Relaxed structures from a DFT study of an O vacancy in amorphous InGaZnO4 (cooled at 270 K/ps)

They can include metastable forms and reference structures, such as a clean host or a free molecule. Learned potentials proposed many of the starting structures, and made any amorphous part.

A periodic cell (Ga24In24O95Zn24, charge +2), relaxed in r2SCAN:
167
Lattice="12.9558 0 0 0 12.9558 0 0 0 12.9558" pbc="T T T"
O 4.569 4.259 0.007
Zn 4.692 12.177 0.102
Zn 6.309 8.899 0.315
Ga 10.159 4.993 0.516
Zn 4.441 2.252 0.642
O 10.671 1.279 0.692
Ga 5.402 5.874 0.741
O 9.193 6.509 0.697
Zn 7.522 3.454 0.78
O 6.015 10.792 0.893
O 3.802 6.81 0.99
Ga 2.012 10.65 0.974
Ga 1.024 2.703 1.143
O 7.908 12.84 1.148
O 2.53 1.585 1.199
O 9.334 3.584 1.344
O 11.76 4.477 1.303
Zn 12.413 0.057 1.383
O 1.794 4.322 1.381
O 12.154 7.648 1.45
O 9.737 9.679 1.419
In 0.424 5.842 1.553
O 4.893 0.348 1.694
O 0.512 11.356 1.679
O 6.1 2.677 1.909
Ga 10.934 2.734 1.921
Zn 9.808 7.808 1.868
In 11.797 10.145 1.963
Zn 9.092 11.449 2.096
Ga 6.593 0.84 2.177
O 12.702 1.893 2.15
Zn 3.884 8.249 2.282
O 6.138 5.426 2.363
O 5.918 8.641 2.42
O 3.103 10.037 2.353
O 10.894 12.052 2.478
Ga 6.04 10.465 2.763
Zn 3.308 0.847 2.902
O 7.753 10.827 3.33
Ga 5.851 3.88 3.401
O 0.915 6.407 3.513
O 10.369 2.264 3.637
Zn 6.173 7.009 3.551
O 10.125 7.091 3.574
Zn 10.854 0.416 3.803
O 7.134 0.654 3.906
O 4.099 7.252 3.93
In 12.154 7.442 3.905
O 12.284 9.501 3.873
O 4.954 11.425 3.899
Ga 3.141 10.917 4.013
O 2.203 12.515 4.009
O 7.421 3.447 4.299
O 4.269 1.776 4.371
Zn 2.612 5.896 4.476
O 4.618 4.47 4.656
Ga 8.102 1.826 5.027
O 7.34 6.666 5.04
Ga 8.227 11.278 5.013
In 5.425 0.131 5.22
Zn 11.064 3.039 5.198
O 9.352 12.831 5.215
O 1.978 4.205 5.273
In 9.17 7.742 5.31
Ga 3.972 8.297 5.439
O 12.026 0.726 5.473
O 2.98 9.836 5.463
In 1.134 0.295 5.629
Ga 3.445 3.052 5.56
O 9.24 9.861 5.607
In 8.136 4.735 5.717
Zn 12.125 9.651 5.756
O 11.326 7.74 5.932
O 9.314 2.794 6.151
O 5.463 9.115 6.188
O 6.908 11.644 6.241
O 11.941 4.223 6.343
O 3.195 6.855 6.333
O 6.778 1.461 6.428
Zn 4.985 5.505 6.362
O 2.345 1.715 6.458
O 9.617 5.883 6.544
Ga 10.751 12.773 6.478
Ga 0.83 4.399 6.692
O 4.13 12.435 6.737
Ga 11.503 6.108 6.889
O 11.309 11.101 6.931
O 0.397 6.191 7.086
O 0.542 9.331 7.072
O 4.244 3.846 7.205
O 6.793 4.571 7.29
O 8.364 8.213 7.491
Ga 6.546 8.39 7.469
In 4.379 10.549 7.482
In 1.715 7.751 7.591
In 9.571 9.95 7.708
O 0.904 12.518 7.672
In 7.689 12.87 7.687
O 9.792 0.528 7.929
O 5.589 6.846 7.876
Zn 10.333 2.495 7.974
In 5.99 2.647 8
In 2.947 0.582 8.184
O 1.5 3.74 8.251
Zn 8.96 6.48 8.291
O 3.151 9.178 8.521
In 12.838 10.574 8.527
O 10.871 6.395 8.824
O 12.103 2.101 8.874
O 5.925 9.477 8.879
Ga 12.94 0.506 9.018
In 3.265 4.522 8.971
Ga 6.458 5.426 8.953
O 11.06 9.429 9.022
O 8.472 11.248 9.003
O 4.309 1.91 9.067
O 9.621 3.829 9.133
O 7.028 1.014 9.255
O 2.334 6.605 9.306
O 3.903 11.936 9.416
In 4.338 7.68 9.504
O 7.782 6.388 9.746
O 6.606 3.661 9.784
O 11.816 12.171 9.758
O 1.55 1.031 9.95
Ga 10.851 4.872 10.003
O 4.84 5.581 9.985
Ga 11.122 7.894 9.955
In 9.785 12.671 10.002
In 0.727 3.068 10.097
Zn 6.993 10.333 10.217
In 5.281 0.507 10.326
O 0.961 10.557 10.291
O 12.603 4.819 10.381
Ga 1.035 6.064 10.597
O 12.835 7.619 10.552
In 2.967 10.427 10.565
In 8.45 3.218 10.834
O 2.263 4.404 10.845
O 10.062 1.54 11.043
O 4.038 8.761 11.249
Zn 5.58 4.259 11.336
O 9.862 7.898 11.263
O 6.097 11.857 11.391
Zn 12.614 11.308 11.505
O 9.927 4.806 11.599
In 8.21 6.57 11.803
O 4.161 1.103 11.998
Zn 11.798 1.548 12.006
O 7.739 9.752 11.998
O 9.117 12.105 11.95
In 2.04 0.688 12.093
O 0.578 2.499 12.231
O 7.289 4.651 12.222
O 7.671 1.959 12.335
Zn 9.725 9.543 12.346
O 0.032 12.94 12.396
O 1.357 6.455 12.457
Zn 3.001 7.784 12.533
In 12.87 8.281 12.514
O 2.875 11.629 12.544
O 11.672 10.003 12.552
Zn 2.701 4.804 12.704
O 6.323 7.128 12.667
Ga 7.419 11.529 12.661
Ga 9.104 0.891 12.752
O 1.713 9.16 12.941

A periodic cell (Ga24In24O95Zn24, charge +2), relaxed in HSE06:
167
Lattice="12.9558 0 0 0 12.9558 0 0 0 12.9558" pbc="T T T"
O 4.573 4.282 0.003
Zn 4.686 12.186 0.112
Zn 6.352 8.906 0.347
Ga 10.165 4.994 0.503
Zn 4.442 2.248 0.639
O 10.672 1.298 0.672
Ga 5.392 5.897 0.745
O 9.224 6.522 0.666
Zn 7.534 3.465 0.774
O 6.02 10.818 0.905
O 3.818 6.853 0.994
Ga 2.011 10.645 0.974
Ga 1.035 2.69 1.119
O 7.908 12.863 1.146
O 2.538 1.58 1.194
O 9.342 3.602 1.348
O 11.766 4.472 1.282
Zn 12.424 0.058 1.376
O 1.79 4.311 1.36
O 12.175 7.607 1.449
O 9.756 9.683 1.436
In 0.426 5.816 1.557
O 4.905 0.374 1.696
O 0.508 11.344 1.671
O 6.108 2.697 1.916
Ga 10.948 2.741 1.903
Zn 9.822 7.801 1.867
In 11.789 10.173 1.983
O 12.712 1.892 2.119
Zn 9.098 11.47 2.098
Ga 6.599 0.862 2.187
Zn 3.898 8.265 2.306
O 6.13 5.45 2.362
O 5.937 8.669 2.427
O 3.105 10.05 2.35
O 10.902 12.075 2.472
Ga 6.051 10.491 2.768
Zn 3.309 0.845 2.913
O 7.759 10.859 3.337
Ga 5.846 3.913 3.394
O 0.905 6.385 3.51
O 10.412 2.286 3.62
Zn 6.187 7.03 3.553
O 10.14 7.101 3.575
Zn 10.854 0.433 3.818
O 7.129 0.69 3.92
O 4.121 7.263 3.948
In 12.163 7.441 3.885
O 12.284 9.49 3.866
O 4.952 11.438 3.9
Ga 3.142 10.918 4.013
O 2.197 12.508 4.022
O 7.4 3.497 4.317
O 4.255 1.748 4.405
Zn 2.617 5.879 4.469
O 4.593 4.458 4.647
Ga 8.039 1.879 5.048
O 7.368 6.687 5.032
Ga 8.248 11.271 5.022
In 5.426 0.119 5.235
Zn 11.022 3.099 5.18
O 9.384 12.793 5.207
O 1.971 4.19 5.281
In 9.19 7.741 5.307
O 2.968 9.822 5.439
O 12.044 0.673 5.478
Ga 3.971 8.301 5.453
In 1.134 0.278 5.636
Ga 3.428 3.032 5.572
O 9.229 9.839 5.626
In 8.116 4.769 5.738
Zn 12.136 9.629 5.759
O 11.34 7.721 5.912
O 9.292 2.808 6.137
O 5.45 9.121 6.214
O 6.935 11.668 6.24
O 11.931 4.247 6.333
O 3.194 6.851 6.333
O 6.758 1.47 6.445
Zn 4.957 5.485 6.367
O 2.339 1.686 6.468
Ga 10.759 12.744 6.474
O 9.609 5.898 6.552
Ga 0.817 4.405 6.685
O 4.151 12.41 6.756
Ga 11.502 6.112 6.893
O 11.306 11.076 6.939
O 0.394 6.191 7.093
O 0.544 9.316 7.085
O 4.223 3.833 7.217
O 6.754 4.576 7.28
O 8.354 8.23 7.517
Ga 6.541 8.406 7.491
In 4.387 10.54 7.513
In 1.714 7.741 7.582
In 9.572 9.946 7.72
O 0.909 12.498 7.674
In 7.7 12.881 7.687
O 9.797 0.517 7.917
O 5.586 6.864 7.896
Zn 10.338 2.472 7.994
In 5.967 2.64 8.015
In 2.948 0.556 8.176
O 1.491 3.745 8.239
Zn 8.964 6.513 8.305
O 3.155 9.157 8.5
In 12.831 10.558 8.525
O 10.87 6.39 8.833
O 12.121 2.077 8.873
Ga 6.445 5.424 8.946
O 5.929 9.507 8.885
Ga 12.954 0.484 9.019
In 3.235 4.547 8.955
O 11.067 9.403 9.008
O 8.494 11.258 9
O 4.305 1.868 9.053
O 9.632 3.81 9.143
O 6.994 0.992 9.24
O 2.309 6.606 9.307
O 3.885 11.913 9.426
In 4.315 7.669 9.492
O 7.779 6.353 9.748
O 6.604 3.658 9.773
O 11.819 12.157 9.752
O 1.556 1.018 9.944
Ga 10.856 4.864 10
O 4.82 5.572 9.963
Ga 11.108 7.889 9.971
In 9.799 12.666 10
In 0.737 3.053 10.076
Zn 7 10.353 10.229
In 5.261 0.485 10.317
O 0.957 10.534 10.278
O 12.607 4.794 10.366
Ga 1.019 6.051 10.606
O 12.792 7.583 10.608
In 2.952 10.417 10.566
In 8.447 3.24 10.828
O 2.257 4.393 10.824
O 10.071 1.526 11.022
O 9.808 7.922 11.231
O 4.004 8.747 11.217
Zn 5.585 4.282 11.329
O 6.096 11.87 11.396
Zn 12.622 11.288 11.508
O 9.935 4.805 11.591
In 8.204 6.568 11.798
O 9.104 12.122 11.942
O 4.156 1.096 11.989
Zn 11.809 1.532 11.998
O 7.739 9.78 12.024
In 2.044 0.682 12.082
O 0.599 2.478 12.208
O 7.299 4.655 12.206
O 7.697 1.984 12.325
Zn 9.723 9.539 12.36
O 0.048 12.927 12.388
O 1.375 6.442 12.452
Zn 2.99 7.784 12.529
In 12.875 8.275 12.542
O 2.871 11.625 12.545
O 11.677 9.985 12.56
Ga 9.115 0.903 12.73
Zn 2.7 4.793 12.684
O 6.341 7.134 12.68
Ga 7.413 11.555 12.667
O 1.706 9.16 12.943

A periodic cell (Ga24In24O95Zn24, charge +2), relaxed in r2SCAN:
167
Lattice="12.9558 0 0 0 12.9558 0 0 0 12.9558" pbc="T T T"
Zn 4.697 12.182 0.031
O 4.347 4.208 0.132
O 1.814 9.07 0.098
O 10.52 1.439 0.612
Ga 10.001 5.232 0.649
O 4.649 7.34 0.627
Zn 4.445 2.217 0.666
Zn 7.497 3.562 0.658
O 9.01 6.775 0.702
Ga 5.372 5.62 0.944
O 5.985 10.641 0.901
Ga 2.12 10.645 0.971
O 7.888 12.816 1.004
O 2.491 1.557 1.217
Zn 12.57 0.079 1.333
O 9.718 9.876 1.284
O 11.58 4.555 1.36
O 12.145 7.592 1.408
O 9.179 3.805 1.45
In 0.319 5.77 1.523
O 4.955 0.334 1.576
O 1.688 4.244 1.571
O 0.636 11.378 1.691
O 6.172 2.663 1.828
Ga 10.765 2.828 1.872
Zn 9.343 8.148 1.932
In 11.837 10.245 1.888
Ga 6.635 0.843 2.11
Zn 9.165 11.639 2.052
O 12.518 1.856 2.226
Ga 1.26 2.579 2.207
Zn 4.136 8.33 2.311
O 3.248 10.069 2.34
O 10.991 12.168 2.363
O 5.824 5.284 2.655
O 6.022 8.588 2.85
Ga 6.19 10.401 2.795
Zn 3.415 0.75 2.864
O 7.91 10.86 3.274
O 0.593 6.292 3.542
O 9.851 7.262 3.491
O 10.228 2.287 3.641
Ga 5.806 3.547 3.551
Zn 11.141 0.543 3.681
Zn 6.189 6.865 3.727
In 11.902 7.489 3.709
O 7.338 0.673 3.786
O 12.188 9.529 3.78
O 1.84 2.256 3.927
O 3.83 7.238 3.886
O 5.126 11.49 3.861
Ga 3.324 10.955 4.003
O 2.352 12.489 3.988
O 4.628 1.791 4.082
O 7.504 3.404 4.301
Zn 2.25 6.18 4.454
Ga 8.499 1.842 4.734
O 4.668 4.181 4.897
Ga 3.24 2.936 5.03
Ga 8.378 11.311 4.963
O 9.515 12.861 5.098
In 5.642 0.2 5.187
Zn 11.21 3.018 5.206
O 7.334 6.574 5.194
In 1.27 0.631 5.394
O 12.099 0.9 5.418
In 9.12 7.703 5.391
Ga 4.016 8.316 5.394
O 3.146 9.925 5.487
O 2.236 4.568 5.58
O 9.281 9.841 5.603
Zn 12.14 9.629 5.682
In 8.113 4.667 5.782
O 11.345 7.72 5.83
O 9.468 2.778 6.138
O 5.566 9.033 6.092
O 7.075 11.719 6.187
O 12.102 4.299 6.255
Zn 4.126 5.4 6.314
O 6.887 1.527 6.44
O 2.646 1.808 6.41
O 3.089 7.054 6.391
Ga 10.861 12.822 6.399
O 9.684 5.837 6.507
O 4.343 12.498 6.718
O 11.374 11.136 6.849
Ga 0.909 4.54 6.852
Ga 11.509 6.126 6.86
O 0.602 9.379 6.971
In 4.492 10.556 7.337
O 0.334 6.253 7.377
O 8.407 8.154 7.524
Ga 6.582 8.391 7.481
O 1.019 12.627 7.489
In 7.802 0.012 7.65
O 7.429 4.554 7.718
In 9.613 9.92 7.67
O 4.823 4.428 7.789
In 1.675 7.852 7.752
O 9.895 0.502 7.893
Zn 10.419 2.514 7.894
In 6.15 2.765 7.953
In 3.051 0.587 8.096
O 5.569 6.986 8.056
O 1.662 3.748 8.298
Zn 8.815 6.245 8.284
In 12.927 10.652 8.409
O 3.236 9.3 8.57
O 12.174 2.102 8.681
O 6.016 9.729 8.673
Ga 0.117 0.546 8.873
O 10.721 6.409 8.909
O 11.161 9.466 8.948
O 4.382 2.03 8.992
Ga 6.248 5.452 8.969
O 8.527 11.264 8.954
O 7.174 1.153 9.303
O 9.773 3.7 9.268
In 3.469 4.11 9.276
O 4.005 12.083 9.424
O 2.27 6.825 9.495
In 4.256 7.666 9.552
O 11.991 12.191 9.681
O 1.639 1.048 9.847
O 7.646 6.423 9.821
Ga 11.115 7.943 9.922
In 9.946 12.478 9.939
In 0.622 3.086 10.005
O 6.498 3.699 10.015
Zn 7.018 10.384 10.108
Ga 10.779 4.952 10.153
O 4.764 5.686 10.247
O 1.049 10.472 10.206
In 5.301 0.629 10.34
In 8.341 2.752 10.422
O 12.56 4.857 10.392
In 3.072 10.536 10.486
Ga 1.027 6.056 10.647
O 12.749 7.566 10.671
O 2.199 4.376 10.874
O 9.998 1.3 10.995
O 9.838 8.207 11.201
O 4.173 8.853 11.326
Zn 12.823 11.324 11.443
O 6.111 11.962 11.436
Zn 5.534 4.398 11.511
O 9.803 5.094 11.708
In 8.341 6.752 11.695
O 7.372 9.526 11.848
O 4.099 1.237 11.939
O 9.12 11.818 11.923
O 0.512 2.529 12.021
In 1.968 0.875 12.092
Zn 11.786 1.607 12.059
O 7.705 2.091 12.28
Zn 9.864 9.81 12.264
O 0.021 0 12.383
O 1.449 6.385 12.543
Zn 3.006 7.658 12.533
O 2.886 11.644 12.488
In 12.928 8.304 12.563
O 11.841 10.093 12.585
Ga 9.035 0.817 12.664
O 6.819 5.288 12.739
Zn 5.655 8.98 12.7
Ga 7.368 11.314 12.664
Zn 2.375 4.315 12.752

A periodic cell (Ga24In24O95Zn24, charge +2), relaxed in HSE06:
167
Lattice="12.9558 0 0 0 12.9558 0 0 0 12.9558" pbc="T T T"
Zn 4.682 12.199 0.032
O 4.357 4.224 0.146
O 1.795 9.047 0.142
O 10.516 1.447 0.594
O 4.647 7.351 0.63
Zn 4.424 2.22 0.671
Zn 7.499 3.568 0.662
Ga 10.004 5.226 0.66
O 9.007 6.763 0.706
Ga 5.38 5.64 0.942
O 5.987 10.65 0.91
Ga 2.123 10.636 0.975
O 7.881 12.833 1.007
O 2.481 1.54 1.216
Zn 12.586 0.081 1.326
O 9.742 9.88 1.3
O 11.574 4.534 1.36
O 12.13 7.53 1.395
O 9.18 3.804 1.458
In 0.305 5.733 1.517
O 4.96 0.358 1.569
O 1.676 4.227 1.556
O 0.639 11.376 1.686
O 6.169 2.683 1.854
Ga 10.765 2.818 1.861
Zn 9.364 8.142 1.917
In 11.838 10.279 1.902
Zn 9.158 11.643 2.046
Ga 6.629 0.859 2.125
O 12.516 1.854 2.217
Ga 1.26 2.567 2.201
Zn 4.127 8.32 2.331
O 3.252 10.074 2.345
O 10.99 12.18 2.351
O 5.862 5.327 2.649
Ga 6.185 10.417 2.8
Zn 3.405 0.725 2.873
O 6.004 8.607 2.874
O 7.904 10.876 3.28
Ga 5.839 3.602 3.538
O 0.558 6.261 3.526
O 9.861 7.292 3.499
O 10.23 2.285 3.634
Zn 11.136 0.535 3.687
Zn 6.302 6.9 3.699
In 11.905 7.491 3.683
O 7.348 0.707 3.794
O 12.208 9.518 3.764
O 1.829 2.235 3.92
O 3.763 7.239 3.888
O 5.121 11.5 3.866
Ga 3.325 10.947 4.01
O 2.33 12.465 4
O 4.609 1.733 4.109
O 7.51 3.436 4.329
Zn 2.229 6.138 4.403
Ga 8.524 1.877 4.693
O 4.634 4.161 4.833
Ga 3.243 2.888 5.005
Ga 8.392 11.312 4.965
O 9.545 12.84 5.077
In 5.645 0.201 5.207
Zn 11.23 2.996 5.213
O 7.395 6.568 5.184
In 1.27 0.613 5.399
O 12.106 0.888 5.422
In 9.152 7.708 5.404
Ga 4.002 8.283 5.399
O 3.158 9.907 5.484
O 2.234 4.552 5.562
O 9.273 9.837 5.624
Zn 12.166 9.616 5.676
In 8.142 4.674 5.813
O 11.366 7.707 5.804
O 9.478 2.774 6.128
O 5.555 8.994 6.091
O 12.119 4.307 6.232
O 7.099 11.751 6.178
Zn 4.085 5.346 6.287
O 2.635 1.789 6.405
O 3.111 7.037 6.431
Ga 10.863 12.808 6.396
O 6.851 1.53 6.477
O 9.703 5.847 6.531
O 4.343 12.474 6.729
Ga 0.918 4.541 6.841
Ga 11.53 6.12 6.831
O 11.379 11.126 6.85
O 0.607 9.373 6.992
In 4.484 10.531 7.303
O 0.341 6.251 7.366
O 8.408 8.168 7.534
Ga 6.584 8.421 7.497
O 1.016 12.619 7.489
In 7.798 0.029 7.652
O 7.419 4.559 7.72
In 1.681 7.846 7.742
In 9.618 9.923 7.679
O 4.821 4.44 7.782
O 9.89 0.497 7.879
Zn 10.412 2.501 7.916
In 6.138 2.777 7.96
In 3.051 0.573 8.085
O 5.601 7.03 8.135
O 1.672 3.759 8.286
Zn 8.823 6.283 8.303
In 12.916 10.642 8.414
O 3.258 9.298 8.57
O 6.052 9.818 8.615
O 12.182 2.091 8.676
Ga 0.123 0.537 8.872
O 10.714 6.411 8.946
O 11.162 9.446 8.942
O 8.553 11.279 8.946
O 4.372 2.032 8.98
Ga 6.25 5.457 8.976
O 7.156 1.143 9.311
O 9.768 3.675 9.302
In 3.474 4.082 9.267
O 3.978 12.109 9.449
O 2.228 6.872 9.518
In 4.217 7.643 9.561
O 11.985 12.187 9.675
O 1.639 1.052 9.831
O 7.66 6.386 9.851
Ga 11.104 7.944 9.949
In 9.95 12.482 9.933
In 0.629 3.088 9.98
O 6.486 3.69 10.009
Zn 7.018 10.41 10.095
Ga 10.78 4.944 10.158
O 4.74 5.666 10.23
O 1.054 10.479 10.192
In 5.271 0.636 10.338
In 8.314 2.728 10.41
O 12.564 4.847 10.364
In 3.07 10.539 10.466
Ga 1.013 6.051 10.657
O 12.713 7.543 10.732
O 2.202 4.372 10.855
O 9.979 1.284 10.985
O 9.813 8.237 11.206
O 4.153 8.853 11.312
Zn 12.835 11.314 11.448
Zn 5.543 4.426 11.511
O 6.094 12.005 11.451
O 9.84 5.118 11.725
In 8.374 6.739 11.698
O 7.338 9.566 11.834
O 4.073 1.255 11.93
O 9.107 11.824 11.928
Zn 11.781 1.592 12.044
O 0.501 2.515 11.977
In 1.958 0.892 12.075
O 7.717 2.108 12.282
Zn 9.873 9.836 12.278
O 0.037 12.952 12.377
O 1.462 6.361 12.545
Zn 2.998 7.665 12.538
O 2.887 11.619 12.488
In 12.92 8.296 12.599
O 11.855 10.088 12.603
Ga 9.029 0.82 12.66
Zn 2.398 4.356 12.741
O 6.82 5.295 12.742
Zn 5.637 9.007 12.687
Ga 7.347 11.336 12.659

A periodic cell (Ga24In24O95Zn24, charge +2), relaxed in r2SCAN:
167
Lattice="12.9558 0 0 0 12.9558 0 0 0 12.9558" pbc="T T T"
Ga 10.009 5.18 0.369
O 9.467 6.917 0.374
Zn 4.597 11.752 0.433
O 10.552 1.504 0.62
Zn 7.259 3.479 0.583
Ga 1.986 10.505 0.726
Zn 4.527 1.908 0.758
Ga 5.49 5.911 0.795
O 6.115 10.546 1.018
O 0.178 10.694 0.965
Zn 12.082 0.164 1.086
O 11.58 4.551 1.138
O 2.556 1.383 1.219
O 9.051 3.869 1.228
O 3.907 6.848 1.155
O 7.939 12.866 1.164
In 0.355 5.738 1.433
O 10.056 9.92 1.412
O 1.687 4.089 1.537
O 12.254 7.66 1.54
O 4.918 0.152 1.762
Ga 10.693 2.979 1.793
Zn 10.078 7.959 1.797
O 6.143 2.462 1.915
O 3.256 10.17 1.968
O 12.554 1.797 2.12
Ga 1.319 2.415 2.187
Zn 9.164 11.632 2.176
Ga 6.603 0.687 2.309
O 6.227 5.362 2.424
Zn 3.865 8.223 2.527
In 11.822 10.395 2.524
O 11.005 12.312 2.581
O 5.783 8.455 2.88
Ga 6.172 10.22 2.873
Zn 3.331 0.512 3
Ga 5.786 3.752 3.264
O 7.859 10.807 3.347
O 0.999 6.19 3.38
O 10.315 7.228 3.509
Zn 11.503 0.981 3.637
O 10.407 2.603 3.566
O 4.018 3.856 3.72
Zn 2.755 5.395 3.787
Zn 6.239 6.798 3.753
Ga 3.23 10.655 3.825
O 1.74 1.932 3.917
In 12.373 7.404 3.894
O 5.015 11.212 3.943
O 7.213 0.544 4.004
O 12.757 9.463 4.004
O 2.154 12.114 3.967
O 3.078 8.896 4.301
O 4.418 1.344 4.423
O 7.114 3.441 4.537
O 4.415 6.453 4.63
Ga 3.134 2.66 4.976
Ga 8.01 1.836 5.104
Zn 10.987 3.438 5.144
Ga 8.268 11.242 5.069
O 7.509 6.69 5.166
In 9.345 7.699 5.292
O 12.151 0.713 5.416
In 5.465 12.8 5.369
O 9.255 12.797 5.442
In 1.282 0.358 5.477
O 2.334 4.406 5.537
O 9.374 9.829 5.494
Ga 4.024 8.018 5.605
In 8.092 4.76 5.852
O 11.509 7.768 5.907
Zn 12.481 9.544 5.886
O 9.334 2.845 6.063
Zn 4.055 5.357 6.246
O 12.093 4.429 6.267
O 5.353 9.106 6.324
O 6.959 11.52 6.389
Ga 10.857 12.76 6.353
O 6.809 1.363 6.547
O 2.522 1.666 6.501
O 9.727 5.897 6.577
Ga 0.951 4.655 6.729
O 4.014 12.053 6.713
O 11.51 11.101 6.794
O 3.186 7.022 6.916
Ga 11.553 6.228 7.062
O 1.036 9.552 7.054
O 0.428 6.359 7.326
Ga 6.684 8.311 7.343
O 8.513 8.235 7.459
In 9.871 9.884 7.549
O 0.983 12.561 7.578
O 7.252 4.346 7.651
In 7.93 12.894 7.657
O 4.592 4.395 7.775
O 10.021 0.577 7.881
Zn 10.501 2.515 7.86
In 5.913 2.752 7.872
In 4.715 10.536 7.883
O 5.793 6.897 8.01
In 1.724 7.905 8.021
In 3.039 0.376 8.151
O 1.704 4.026 8.264
Zn 8.935 6.475 8.354
In 0.061 10.723 8.443
O 12.301 2.209 8.68
O 11.482 9.223 8.678
O 4.676 1.45 8.798
Ga 0.074 0.582 8.891
O 3.4 9.15 8.907
O 6.299 9.432 8.944
O 8.821 11.166 8.88
Ga 6.252 5.318 8.985
O 10.859 6.482 8.957
O 9.745 3.741 9.099
In 3.181 5.142 9.177
O 7.581 0.844 9.53
O 4.084 11.841 9.559
O 11.898 12.258 9.633
In 4.898 7.894 9.743
O 7.733 6.138 9.774
O 1.96 6.811 9.823
O 1.666 0.984 9.856
In 0.923 3.093 9.9
O 6.296 3.533 9.949
Ga 10.786 4.923 10.043
Zn 7.888 9.787 10.017
In 9.842 12.724 9.95
Ga 11.04 8.25 10.127
O 4.83 5.876 10.238
In 8.294 2.866 10.331
O 1.039 10.572 10.263
In 5.456 0.506 10.431
O 12.57 4.712 10.435
O 9.266 8.401 10.554
In 3.032 10.354 10.717
O 2.812 3.931 10.885
Ga 0.581 6.217 10.87
O 10.125 1.56 11.001
Zn 4.779 3.592 11.254
O 12.202 7.394 11.256
Zn 12.621 11.416 11.356
O 9.647 4.979 11.508
In 8.268 6.837 11.611
O 4.378 8.828 11.598
O 11.391 9.891 11.592
O 4.166 1.621 11.828
Zn 11.849 1.8 11.903
O 9.1 12.144 11.946
O 5.869 12.166 11.903
O 0.665 2.591 11.972
O 7.706 9.866 11.997
In 2.047 0.852 12.072
O 7.676 2.104 12.191
O 12.915 0.073 12.335
Zn 9.652 9.993 12.363
O 1.413 6.084 12.541
O 2.824 11.723 12.502
Ga 9.055 0.981 12.638
Zn 1.972 4.076 12.595
Zn 3.006 7.511 12.553
O 1.81 9.026 12.558
O 6.523 7.095 12.741
Ga 7.35 11.57 12.726
In 12.706 8.75 12.778
Zn 6.012 8.941 12.818
O 5.523 4.254 12.925
